Relaxed structures from a DFT study of these cases:
- tricarbonyl(trimethylenemethane)ruthenium adsorbed on a full inhibitor layer of acetylacetone (enol) (bound by Hacac → C5H7O2* + ½ H2; 3.3 per nm²) on bare Mo(110)
- the reaction Ru(tmm)(CO)3 → Ru(tmm)(CO)2* + CO* (Ru(tmm)(CO)3 = tricarbonyl(trimethylenemethane)ruthenium) at a full inhibitor layer of acetylacetone (enol) (bound by Hacac → C5H7O2* + ½ H2; 3.3 per nm²) on bare Mo(110)
- the reaction [C5H7O2]* + Ru(tmm)(CO)3 → [C5H7O2]Ru(tmm)(CO)2* + CO (Ru(tmm)(CO)3 = tricarbonyl(trimethylenemethane)ruthenium) at a full inhibitor layer of acetylacetone (enol) (bound by Hacac → C5H7O2* + ½ H2; 3.3 per nm²) on bare Mo(110)
- the reaction Ru(tmm)(CO)3 → C7H5O3Ru* + H* (by C-H scission; Ru(tmm)(CO)3 = tricarbonyl(trimethylenemethane)ruthenium) at a full inhibitor layer of acetylacetone (enol) (bound by Hacac → C5H7O2* + ½ H2; 3.3 per nm²) on bare Mo(110)
- tricarbonyl(trimethylenemethane)ruthenium adsorbed on a full inhibitor layer of acetylacetone (enol) (bound by Hacac → C5H7O2* + ½ H2; 3.3 per nm²), less one molecule per cell, on bare Mo(110)
- the reaction Ru(tmm)(CO)3 → Ru(tmm)(CO)2* + CO* (Ru(tmm)(CO)3 = tricarbonyl(trimethylenemethane)ruthenium) at a full inhibitor layer of acetylacetone (enol) (bound by Hacac → C5H7O2* + ½ H2; 3.3 per nm²), less one molecule per cell, on bare Mo(110)
- the reaction Ru(tmm)(CO)3 → C7H5O3Ru* + H* (by C-H scission; Ru(tmm)(CO)3 = tricarbonyl(trimethylenemethane)ruthenium) at a full inhibitor layer of acetylacetone (enol) (bound by Hacac → C5H7O2* + ½ H2; 3.3 per nm²), less one molecule per cell, on bare Mo(110)
- the reaction [C5H7O2]* + Ru(tmm)(CO)3 → [C5H7O2]Ru(tmm)(CO)2* + CO (Ru(tmm)(CO)3 = tricarbonyl(trimethylenemethane)ruthenium) at a full inhibitor layer of acetylacetone (enol) (bound by Hacac → C5H7O2* + ½ H2; 3.3 per nm²), less one molecule per cell, on bare Mo(110)

They can include metastable forms and reference structures, such as a clean host or a free molecule. Learned potentials proposed many of the starting structures, and made any amorphous part.

A slab (C27H34Mo88O11Ru), relaxed in r2SCAN+rVV10 with the first 44 atoms held:
161
Lattice="12.9631 0 0 -6.1003 11.8623 0 0 0 27.5" pbc="T T F"
Mo 6.482 0 6
Mo 9.15 0.539 6
Mo 11.819 1.078 6
Mo 1.525 1.618 6
Mo 4.194 2.157 6
Mo 6.863 2.696 6
Mo 9.532 3.235 6
Mo -0.762 3.774 6
Mo 1.906 4.314 6
Mo 4.575 4.853 6
Mo 7.244 5.392 6
Mo -3.05 5.931 6
Mo -0.381 6.47 6
Mo 2.288 7.01 6
Mo 4.957 7.549 6
Mo 7.625 8.088 6
Mo -2.669 8.627 6
Mo 0 9.166 6
Mo 2.669 9.706 6
Mo 5.338 10.245 6
Mo -4.957 10.784 6
Mo -2.288 11.323 6
Mo 0 0 8.223
Mo 2.669 0.539 8.223
Mo 5.338 1.078 8.223
Mo 8.007 1.618 8.223
Mo 10.676 2.157 8.223
Mo 0.381 2.696 8.223
Mo 3.05 3.235 8.223
Mo 5.719 3.774 8.223
Mo 8.388 4.314 8.223
Mo -1.906 4.853 8.223
Mo 0.763 5.392 8.223
Mo 3.431 5.931 8.223
Mo 6.1 6.47 8.223
Mo 8.769 7.01 8.223
Mo -1.525 7.549 8.223
Mo 1.144 8.088 8.223
Mo 3.813 8.627 8.223
Mo 6.482 9.166 8.223
Mo -3.813 9.706 8.223
Mo -1.144 10.245 8.223
Mo 1.525 10.784 8.223
Mo 4.194 11.323 8.223
Mo 9.147 0.518 10.421
Mo 11.831 1.053 10.411
Mo 6.875 2.697 10.427
Mo 9.532 3.263 10.442
Mo -0.741 3.756 10.428
Mo 1.893 4.329 10.388
Mo 7.264 5.391 10.441
Mo 7.624 8.064 10.42
Mo -2.665 8.634 10.406
Mo 6.492 0 10.484
Mo 1.563 1.604 10.458
Mo 4.216 2.168 10.494
Mo 4.579 4.87 10.503
Mo -3.048 5.929 10.451
Mo -0.374 6.465 10.464
Mo 2.276 7.02 10.482
Mo 4.964 7.548 10.459
Mo 0.004 9.177 10.48
Mo 2.647 9.697 10.5
Mo 5.333 10.245 10.462
Mo -4.957 10.782 10.5
Mo -2.269 11.356 10.462
Mo 10.737 2.093 12.53
Mo -1.66 7.566 12.512
Mo 0.073 0.057 12.645
Mo 8.113 1.683 12.648
Mo 0.444 2.733 12.558
Mo 2.954 3.224 12.635
Mo 8.4 4.314 12.622
Mo 3.396 5.906 12.586
Mo 8.734 6.944 12.604
Mo 3.71 8.674 12.627
Mo -3.86 9.679 12.577
Mo 2.624 0.532 12.738
Mo 5.367 1.206 12.685
Mo 5.888 3.805 12.699
Mo -1.741 4.817 12.737
Mo 0.681 5.458 12.672
Mo 6.119 6.46 12.712
Mo 6.462 9.074 12.664
Mo -1.151 10.201 12.709
Mo 4.21 11.372 12.672
Mo 1.548 10.864 12.76
Mo 0.952 8.059 12.886
O 5.835 10.792 14.029
O -1.268 3.073 14.104
O 9.693 5.426 14.133
C -0.142 11.461 14.116
O 8.817 0.165 14.237
O 4.68 6.58 14.182
C 2.195 9.153 14.209
O -1.456 11.808 14.212
O 5.313 2.611 14.311
C -0.992 8.749 14.28
O 1.399 0.103 14.381
C 3.803 4.416 14.447
C 5.075 5.249 14.494
O 0.741 6.423 14.47
C 7.816 9.546 14.494
C 10.854 2.086 14.649
C 9.446 2.431 14.569
C 3.99 2.974 14.635
C -4.213 10.68 14.64
O -1.814 7.903 14.693
O 3.37 8.948 14.684
C 6.352 9.647 14.697
C 8.443 1.408 14.76
C -0.214 5.376 14.77
H 9.13 3.402 14.951
H 1.293 3.79 14.99
H 3.043 4.845 15.108
H 8.18 8.687 15.06
Ru 0.506 9.804 15.098
C -2.747 5.558 15.408
H -0.502 1.009 15.573
C 0.577 4.348 15.597
C -1.429 5.63 15.633
C 11.423 1.286 15.771
C 5.759 5.247 15.839
H 6.577 5.966 15.84
H 10.841 0.376 15.922
H 6.69 0.876 15.918
H 3.745 1.27 15.903
C 7.541 1.548 15.942
C 3.521 2.332 15.912
H 7.165 2.57 15.942
C -3.45 10.604 15.931
H -2.595 11.264 15.958
H 2.45 2.453 16.063
H -0.079 3.63 16.081
H 6.152 4.261 16.082
C 5.828 9.373 16.067
H -3.099 9.585 16.08
H 4.762 9.559 16.118
H 8.614 6.671 16.243
H 6.001 8.327 16.323
H 1.128 4.895 16.373
H 8.484 4.937 16.516
C 9.193 5.767 16.466
H 5.038 5.541 16.613
H 1.565 7.657 16.601
H 11.384 1.874 16.698
H -1.174 5.761 16.685
C 0.654 8.233 16.705
H 2.821 9.723 16.739
H 4.046 2.786 16.763
H -0.276 7.687 16.776
H 6.345 10.002 16.802
C 1.894 10.27 16.829
H -4.128 10.868 16.753
H 8.106 1.404 16.871
H 1.964 11.324 17.047
C -0.497 10.306 17.067
C 0.715 9.567 17.181
H -1.424 9.776 17.225
H -0.499 11.362 17.315
H 9.662 5.89 17.44

A slab (C27H34Mo88O11Ru), relaxed in r2SCAN+rVV10 with the first 44 atoms held:
161
Lattice="12.9631 0 0 -6.1003 11.8623 0 0 0 27.5" pbc="T T F"
Mo 6.482 0 6
Mo 9.15 0.539 6
Mo 11.819 1.078 6
Mo 1.525 1.618 6
Mo 4.194 2.157 6
Mo 6.863 2.696 6
Mo 9.532 3.235 6
Mo -0.762 3.774 6
Mo 1.906 4.314 6
Mo 4.575 4.853 6
Mo 7.244 5.392 6
Mo -3.05 5.931 6
Mo -0.381 6.47 6
Mo 2.288 7.01 6
Mo 4.957 7.549 6
Mo 7.625 8.088 6
Mo -2.669 8.627 6
Mo 0 9.166 6
Mo 2.669 9.706 6
Mo 5.338 10.245 6
Mo -4.957 10.784 6
Mo -2.288 11.323 6
Mo 0 0 8.223
Mo 2.669 0.539 8.223
Mo 5.338 1.078 8.223
Mo 8.007 1.618 8.223
Mo 10.676 2.157 8.223
Mo 0.381 2.696 8.223
Mo 3.05 3.235 8.223
Mo 5.719 3.774 8.223
Mo 8.388 4.314 8.223
Mo -1.906 4.853 8.223
Mo 0.763 5.392 8.223
Mo 3.431 5.931 8.223
Mo 6.1 6.47 8.223
Mo 8.769 7.01 8.223
Mo -1.525 7.549 8.223
Mo 1.144 8.088 8.223
Mo 3.813 8.627 8.223
Mo 6.482 9.166 8.223
Mo -3.813 9.706 8.223
Mo -1.144 10.245 8.223
Mo 1.525 10.784 8.223
Mo 4.194 11.323 8.223
Mo 9.127 0.513 10.42
Mo 11.815 1.065 10.406
Mo 6.859 2.696 10.432
Mo 9.516 3.268 10.439
Mo -0.748 3.763 10.423
Mo 1.897 4.329 10.375
Mo 7.271 5.4 10.448
Mo 7.645 8.083 10.445
Mo -2.652 8.616 10.423
Mo 1.549 1.607 10.456
Mo 4.216 2.165 10.493
Mo 4.584 4.868 10.503
Mo -3.045 5.932 10.461
Mo -0.366 6.471 10.453
Mo 2.288 7.013 10.464
Mo 4.986 7.547 10.461
Mo 0.036 9.187 10.488
Mo 2.673 9.697 10.48
Mo 5.336 10.239 10.467
Mo -4.985 10.8 10.477
Mo -2.294 11.328 10.474
Mo 0.376 11.858 10.485
Mo 10.693 2.113 12.529
Mo 0.413 2.772 12.534
Mo -1.526 7.612 12.542
Mo -0.012 0.047 12.59
Mo 2.948 3.245 12.628
Mo 8.394 4.303 12.628
Mo 0.709 5.457 12.632
Mo 3.422 5.894 12.59
Mo 8.79 6.94 12.622
Mo 3.732 8.652 12.594
Mo -1.215 10.236 12.647
Mo 2.579 0.593 12.685
Mo 5.316 1.152 12.697
Mo 8.065 1.635 12.653
Mo 5.892 3.791 12.697
Mo -1.729 4.842 12.732
Mo 6.139 6.473 12.72
Mo 6.506 9.07 12.715
Mo -3.835 9.684 12.744
Mo 4.219 11.417 12.659
Mo 1.065 8.067 12.812
Mo 1.499 10.803 12.812
O 5.761 10.837 14.031
O -1.332 3.125 14.1
O 9.663 5.456 14.096
C -2.638 8.756 14.103
O 8.826 0.15 14.197
O 4.702 6.557 14.197
O 1.292 0.257 14.304
O 5.312 2.582 14.293
C 2.344 9.125 14.287
C -0.027 11.052 14.267
C 3.811 4.401 14.436
O 0.739 6.476 14.395
O -1.146 11.72 14.367
C 5.093 5.221 14.493
C 10.784 2.145 14.649
C 9.362 2.453 14.55
C 3.989 2.954 14.614
C 7.756 9.699 14.605
C 8.4 1.377 14.746
C -0.256 5.473 14.71
O 3.552 8.992 14.658
C 6.298 9.742 14.743
C -4.319 10.876 14.706
H 9.004 3.403 14.96
H 1.204 3.856 15.025
H 3.059 4.825 15.111
H 8.123 8.898 15.24
Ru 0.711 9.557 15.228
C -2.771 5.741 15.337
O -2.387 8.54 15.263
C -1.452 5.854 15.534
H 12.396 1.084 15.571
C 0.483 4.45 15.592
C 11.359 1.358 15.775
C 5.783 5.195 15.836
H 10.781 0.449 15.937
H 6.727 0.686 15.916
H 3.831 1.292 15.934
C 3.519 2.329 15.897
H 6.567 5.95 15.86
C 7.548 1.391 15.967
H 2.435 2.368 15.999
H 6.221 4.219 16.039
C -3.617 10.986 16.042
H -2.59 11.318 15.957
H 7.131 2.392 16.076
H -0.208 3.768 16.08
H 8.505 6.805 16.058
C 5.743 9.466 16.112
H 4.79 9.968 16.241
H 5.571 8.398 16.254
H 1.024 5.009 16.365
C 9.177 6.008 16.388
H 8.565 5.122 16.582
H 5.056 5.429 16.625
H -1.199 6.068 16.568
H -3.616 10.033 16.561
H -4.177 11.712 16.639
H 11.325 1.952 16.698
H 3.97 2.852 16.75
H 8.153 1.18 16.858
H 1.333 7.344 16.881
C 0.515 8.052 16.889
H 2.861 9.25 16.925
H 6.441 9.822 16.876
C 2.011 9.919 16.927
H -0.49 7.67 16.953
H -1.359 9.893 17.142
C -0.353 10.286 17.1
H 2.228 10.967 17.09
H 9.654 6.321 17.315
C 0.735 9.393 17.299
H -0.227 11.34 17.312

A slab (C27H34Mo88O11Ru), relaxed in r2SCAN+rVV10 with the first 44 atoms held:
161
Lattice="12.9631 0 0 -6.1003 11.8623 0 0 0 27.5" pbc="T T F"
Mo 6.482 0 6
Mo 9.15 0.539 6
Mo 11.819 1.078 6
Mo 1.525 1.618 6
Mo 4.194 2.157 6
Mo 6.863 2.696 6
Mo 9.532 3.235 6
Mo -0.762 3.774 6
Mo 1.906 4.314 6
Mo 4.575 4.853 6
Mo 7.244 5.392 6
Mo -3.05 5.931 6
Mo -0.381 6.47 6
Mo 2.288 7.01 6
Mo 4.957 7.549 6
Mo 7.625 8.088 6
Mo -2.669 8.627 6
Mo 0 9.166 6
Mo 2.669 9.706 6
Mo 5.338 10.245 6
Mo -4.957 10.784 6
Mo -2.288 11.323 6
Mo 0 0 8.223
Mo 2.669 0.539 8.223
Mo 5.338 1.078 8.223
Mo 8.007 1.618 8.223
Mo 10.676 2.157 8.223
Mo 0.381 2.696 8.223
Mo 3.05 3.235 8.223
Mo 5.719 3.774 8.223
Mo 8.388 4.314 8.223
Mo -1.906 4.853 8.223
Mo 0.763 5.392 8.223
Mo 3.431 5.931 8.223
Mo 6.1 6.47 8.223
Mo 8.769 7.01 8.223
Mo -1.525 7.549 8.223
Mo 1.144 8.088 8.223
Mo 3.813 8.627 8.223
Mo 6.482 9.166 8.223
Mo -3.813 9.706 8.223
Mo -1.144 10.245 8.223
Mo 1.525 10.784 8.223
Mo 4.194 11.323 8.223
Mo 9.133 0.51 10.431
Mo 11.809 1.077 10.417
Mo 6.855 2.68 10.442
Mo -0.758 3.766 10.439
Mo 1.904 4.335 10.383
Mo -0.376 6.47 10.431
Mo 7.64 8.078 10.445
Mo -2.682 8.631 10.389
Mo 1.544 1.61 10.462
Mo 4.211 2.158 10.504
Mo 9.516 3.266 10.451
Mo 4.588 4.858 10.496
Mo 7.274 5.397 10.457
Mo -3.043 5.936 10.466
Mo 2.306 7.025 10.45
Mo 4.993 7.543 10.466
Mo 0.027 9.175 10.48
Mo 2.685 9.705 10.468
Mo 5.342 10.242 10.47
Mo -4.993 10.808 10.481
Mo -2.289 11.327 10.467
Mo 0.386 11.854 10.494
Mo 0.824 5.399 12.51
Mo 12.921 0.058 12.599
Mo 10.713 2.156 12.562
Mo 0.397 2.777 12.553
Mo 2.959 3.232 12.637
Mo 8.38 4.29 12.642
Mo 3.453 5.865 12.6
Mo 8.826 6.957 12.625
Mo -1.515 7.591 12.558
Mo 3.758 8.642 12.574
Mo -1.229 10.266 12.579
Mo 2.573 0.571 12.718
Mo 5.318 1.089 12.722
Mo 8.08 1.614 12.656
Mo 5.9 3.779 12.716
Mo 6.124 6.484 12.719
Mo 1.103 8.062 12.727
Mo 6.516 9.072 12.721
Mo -3.851 9.695 12.692
Mo 4.21 11.407 12.658
Mo -1.79 4.94 12.79
Mo 1.476 10.741 12.843
O -1.314 3.213 14.149
C -2.733 8.603 14.064
O 5.743 10.856 14.058
O 8.809 0.127 14.209
O 9.539 5.441 14.168
O 4.711 6.499 14.221
O 1.268 0.291 14.318
O 5.316 2.529 14.291
O -0.293 7.45 14.278
C 0.002 10.769 14.338
C 2.427 8.872 14.359
C 3.806 4.344 14.458
C 5.088 5.159 14.515
H 1.52 5.487 14.459
O -1.015 11.561 14.451
C 9.38 2.446 14.556
C 3.991 2.893 14.604
C -0.638 6.026 14.568
C 7.773 9.733 14.575
C 8.411 1.369 14.747
C 10.814 2.198 14.677
O 3.631 8.853 14.694
C 6.318 9.774 14.746
C -4.309 10.919 14.697
H 8.985 3.392 14.937
C 0.622 5.379 15.113
H 3.082 4.721 15.189
H 8.147 8.93 15.2
H 0.464 4.326 15.342
O -2.624 8.509 15.262
Ru 0.769 9.226 15.31
C 10 5.674 15.446
H -0.529 1.133 15.585
C -1.671 5.946 15.633
C 11.407 1.428 15.806
H 6.701 0.715 15.896
H 3.757 1.21 15.888
C 7.512 1.436 15.933
C 3.502 2.262 15.872
C 5.739 5.143 15.874
H 6.507 5.909 15.918
H 10.82 0.53 16.001
H 2.42 2.361 15.972
H 7.064 2.428 15.951
H 0.948 5.916 16.008
C -3.606 10.999 16.041
H -2.539 11.177 15.96
H 6.179 4.174 16.103
C 5.796 9.481 16.125
H 5.624 8.413 16.265
H 4.85 9.99 16.276
H 8.332 6.584 16.371
H 8.364 4.827 16.546
C 8.988 5.721 16.525
H 4.982 5.373 16.638
H -3.734 10.076 16.598
H -4.069 11.815 16.6
H 11.403 2.047 16.712
H 3.981 2.743 16.735
H -1.355 6.16 16.651
H 2.969 9.771 16.845
C 1.961 10.166 16.828
H 8.082 1.311 16.862
H 6.51 9.834 16.876
H 1.875 11.235 16.909
H 2.138 7.566 17.231
C 1.128 7.957 17.192
C -0.389 9.848 17.156
H -0.557 10.917 17.196
H -1.252 9.21 17.302
H 0.324 7.276 17.438
C 0.918 9.345 17.382
H 9.478 5.838 17.49

A slab (C20H28Mo88O8), relaxed in r2SCAN+rVV10 with the first 44 atoms held:
144
Lattice="12.9631 0 0 -6.1003 11.8623 0 0 0 25" pbc="T T F"
Mo 6.482 0 6
Mo 9.15 0.539 6
Mo 11.819 1.078 6
Mo 1.525 1.618 6
Mo 4.194 2.157 6
Mo 6.863 2.696 6
Mo 9.532 3.235 6
Mo -0.762 3.774 6
Mo 1.906 4.314 6
Mo 4.575 4.853 6
Mo 7.244 5.392 6
Mo -3.05 5.931 6
Mo -0.381 6.47 6
Mo 2.288 7.01 6
Mo 4.957 7.549 6
Mo 7.625 8.088 6
Mo -2.669 8.627 6
Mo 0 9.166 6
Mo 2.669 9.706 6
Mo 5.338 10.245 6
Mo -4.957 10.784 6
Mo -2.288 11.323 6
Mo 0 0 8.223
Mo 2.669 0.539 8.223
Mo 5.338 1.078 8.223
Mo 8.007 1.618 8.223
Mo 10.676 2.157 8.223
Mo 0.381 2.696 8.223
Mo 3.05 3.235 8.223
Mo 5.719 3.774 8.223
Mo 8.388 4.314 8.223
Mo -1.906 4.853 8.223
Mo 0.763 5.392 8.223
Mo 3.431 5.931 8.223
Mo 6.1 6.47 8.223
Mo 8.769 7.01 8.223
Mo -1.525 7.549 8.223
Mo 1.144 8.088 8.223
Mo 3.813 8.627 8.223
Mo 6.482 9.166 8.223
Mo -3.813 9.706 8.223
Mo -1.144 10.245 8.223
Mo 1.525 10.784 8.223
Mo 4.194 11.323 8.223
Mo 9.164 0.525 10.427
Mo 11.816 1.076 10.442
Mo 6.864 2.675 10.423
Mo 1.893 4.343 10.399
Mo 2.285 7.023 10.447
Mo 7.635 8.073 10.428
Mo -2.68 8.621 10.402
Mo 1.538 1.608 10.451
Mo 4.221 2.163 10.482
Mo 9.518 3.264 10.462
Mo -0.764 3.764 10.454
Mo 4.576 4.855 10.51
Mo 7.243 5.382 10.473
Mo -3.049 5.934 10.478
Mo -0.397 6.481 10.461
Mo 4.967 7.542 10.47
Mo -0.009 9.161 10.464
Mo 2.68 9.702 10.481
Mo 5.357 10.252 10.454
Mo -4.969 10.798 10.508
Mo -2.289 11.312 10.475
Mo 0.405 11.856 10.456
Mo 0.818 5.414 12.525
Mo 5.276 1.076 12.647
Mo 10.715 2.146 12.584
Mo 0.373 2.754 12.597
Mo 2.91 3.203 12.621
Mo 8.324 4.284 12.641
Mo 8.831 7.001 12.592
Mo -1.493 7.605 12.619
Mo 3.718 8.597 12.554
Mo -3.799 9.618 12.626
Mo -1.119 10.324 12.589
Mo 1.476 10.761 12.619
Mo 0.049 0.06 12.672
Mo 2.65 0.598 12.676
Mo 8.062 1.611 12.655
Mo 3.437 5.88 12.658
Mo 6.08 6.53 12.681
Mo 1.136 8.14 12.669
Mo 6.456 9.063 12.653
Mo 4.206 11.315 12.66
Mo 5.884 3.746 12.776
Mo -1.822 4.969 12.806
O 5.805 10.834 14.082
O 2.672 11.856 14.116
O -1.407 3.227 14.209
O 9.495 5.468 14.156
O 5.232 2.37 14.3
O 4.78 6.321 14.279
O -0.294 7.617 14.282
O -4.569 11.76 14.301
C 3.734 4.198 14.488
C 9.323 2.312 14.629
C 3.899 2.733 14.59
C 5.053 4.939 14.562
H 1.39 5.541 14.559
C -0.724 6.239 14.573
C 8.378 1.198 14.741
C 10.776 2.14 14.699
C 6.26 9.675 14.722
C -4.186 10.447 14.653
C 7.686 9.501 14.784
H 8.9 3.24 15.032
H 2.999 4.575 15.209
C 0.473 5.537 15.195
H 7.959 8.602 15.326
C 9.888 5.93 15.393
H 4.295 9.115 15.352
H -2.204 10.875 15.405
H -0.489 1.134 15.541
H 0.24 4.512 15.478
H 6.648 0.322 15.628
C -1.808 6.311 15.588
C 5.321 9.123 15.743
C -3.116 10.354 15.714
H 3.472 0.976 15.754
C 11.436 1.37 15.791
C 3.352 2.053 15.814
C 7.456 1.007 15.895
H 2.289 2.267 15.929
C 5.672 4.843 15.936
H -2.851 9.305 15.866
H 10.904 0.436 15.973
H 6.449 5.59 16.039
H 5.583 8.095 15.992
H 6.095 3.857 16.121
H 0.801 6.11 16.074
H 8.02 6.641 16.116
H 7.013 1.958 16.186
C 8.837 5.991 16.437
H 8.411 5.004 16.627
H -1.538 6.699 16.569
H 11.423 1.96 16.717
H 3.887 2.414 16.703
H 4.905 5.043 16.697
H 5.332 9.73 16.657
H -3.459 10.774 16.669
H 8.002 0.596 16.754
H 9.251 6.382 17.365

A slab (C27H34Mo88O11Ru), relaxed in r2SCAN+rVV10 with the first 44 atoms held:
161
Lattice="12.9631 0 0 -6.1003 11.8623 0 0 0 27.5" pbc="T T F"
Mo 6.482 0 6
Mo 9.15 0.539 6
Mo 11.819 1.078 6
Mo 1.525 1.618 6
Mo 4.194 2.157 6
Mo 6.863 2.696 6
Mo 9.532 3.235 6
Mo -0.762 3.774 6
Mo 1.906 4.314 6
Mo 4.575 4.853 6
Mo 7.244 5.392 6
Mo -3.05 5.931 6
Mo -0.381 6.47 6
Mo 2.288 7.01 6
Mo 4.957 7.549 6
Mo 7.625 8.088 6
Mo -2.669 8.627 6
Mo 0 9.166 6
Mo 2.669 9.706 6
Mo 5.338 10.245 6
Mo -4.957 10.784 6
Mo -2.288 11.323 6
Mo 0 0 8.223
Mo 2.669 0.539 8.223
Mo 5.338 1.078 8.223
Mo 8.007 1.618 8.223
Mo 10.676 2.157 8.223
Mo 0.381 2.696 8.223
Mo 3.05 3.235 8.223
Mo 5.719 3.774 8.223
Mo 8.388 4.314 8.223
Mo -1.906 4.853 8.223
Mo 0.763 5.392 8.223
Mo 3.431 5.931 8.223
Mo 6.1 6.47 8.223
Mo 8.769 7.01 8.223
Mo -1.525 7.549 8.223
Mo 1.144 8.088 8.223
Mo 3.813 8.627 8.223
Mo 6.482 9.166 8.223
Mo -3.813 9.706 8.223
Mo -1.144 10.245 8.223
Mo 1.525 10.784 8.223
Mo 4.194 11.323 8.223
Mo 9.15 0.51 10.415
Mo 11.816 1.064 10.423
Mo 6.862 2.667 10.421
Mo 9.52 3.268 10.442
Mo -0.748 3.771 10.437
Mo 1.894 4.337 10.387
Mo 7.254 5.384 10.449
Mo 7.63 8.069 10.412
Mo -2.681 8.639 10.395
Mo 5.358 10.251 10.441
Mo -2.284 11.323 10.434
Mo 1.55 1.604 10.461
Mo 4.213 2.152 10.501
Mo 4.585 4.854 10.517
Mo -3.038 5.948 10.484
Mo -0.369 6.494 10.514
Mo 2.28 6.992 10.464
Mo 4.971 7.547 10.466
Mo -0.008 9.169 10.486
Mo 2.669 9.692 10.507
Mo -4.959 10.798 10.499
Mo 0.393 11.852 10.468
Mo 10.694 2.107 12.539
Mo -0.013 0.059 12.616
Mo 5.252 1.103 12.632
Mo 8.067 1.618 12.645
Mo 0.396 2.775 12.563
Mo 2.905 3.263 12.64
Mo 8.359 4.296 12.595
Mo 8.811 6.94 12.636
Mo -1.613 7.658 12.649
Mo 3.732 8.658 12.553
Mo 6.513 9.07 12.648
Mo -3.803 9.737 12.57
Mo -1.101 10.282 12.631
Mo 2.595 0.563 12.729
Mo 5.884 3.758 12.729
Mo 0.745 5.444 12.688
Mo 3.476 5.882 12.652
Mo 6.135 6.521 12.678
Mo 1.488 10.788 12.692
Mo 4.184 11.33 12.677
Mo -1.705 4.828 12.76
Mo 1.103 8.14 12.844
H 2.704 7.726 13.795
O -1.324 3.105 14.121
O 9.639 5.407 14.076
O 5.786 10.803 14.066
O 8.76 0.098 14.164
O 5.134 2.442 14.258
O 4.87 6.416 14.271
O 1.376 0.223 14.372
O 0.779 6.482 14.41
C 0.412 9.717 14.353
C 3.782 4.36 14.483
C 5.138 5.039 14.525
H -0.725 9.712 14.503
C 9.378 2.383 14.597
C 3.843 2.899 14.622
C -0.487 5.861 14.64
C 7.833 9.682 14.561
C -4.194 10.814 14.581
C 8.395 1.324 14.743
C 10.806 2.09 14.657
C -2.957 6.65 14.659
C -1.526 6.921 14.696
C 6.38 9.695 14.688
H 9.03 3.342 14.991
H 3.045 4.823 15.144
H 8.231 8.836 15.099
H 2.96 9.417 15.299
H -1.26 7.738 15.387
H -2.326 11.38 15.492
H 6.538 0.74 15.649
H -0.517 1.041 15.555
H 4.708 8.727 15.643
H 0.321 4.134 15.684
H 6.92 5.238 15.744
H 8.118 6.93 15.694
C 0.934 10.034 15.661
C -3.187 10.746 15.698
C 11.412 1.312 15.775
C -0.387 4.949 15.845
C 5.891 4.888 15.831
H -2.817 9.724 15.789
H 3.282 1.25 15.897
C 7.434 1.311 15.875
C 3.3 2.331 15.898
C 9.19 6.917 15.898
C 5.691 9.127 15.883
H 10.841 0.401 15.955
H 7.145 2.338 16.09
H 2.279 2.682 16.052
H 5.909 3.846 16.138
H -1.359 4.518 16.09
C 2.295 9.813 16.056
H 6.283 8.3 16.277
H -3.482 7.849 16.379
H 5.38 5.468 16.608
H 9.391 6.114 16.617
H 11.394 1.915 16.692
H 3.909 2.672 16.745
H -0.049 5.542 16.698
H 5.588 9.883 16.672
H -0.962 10.383 16.683
H 2.749 10.537 16.727
H -3.637 11.042 16.656
H 7.909 0.896 16.772
C 0.11 10.343 16.808
C 2.159 6.849 17.121
O 2.854 5.936 17.192
Ru 1.047 8.415 17.203
H 0.493 11.068 17.517
C -0.546 7.626 17.929
O -1.503 7.245 18.441
C 1.742 9.004 18.821
O 2.163 9.387 19.819
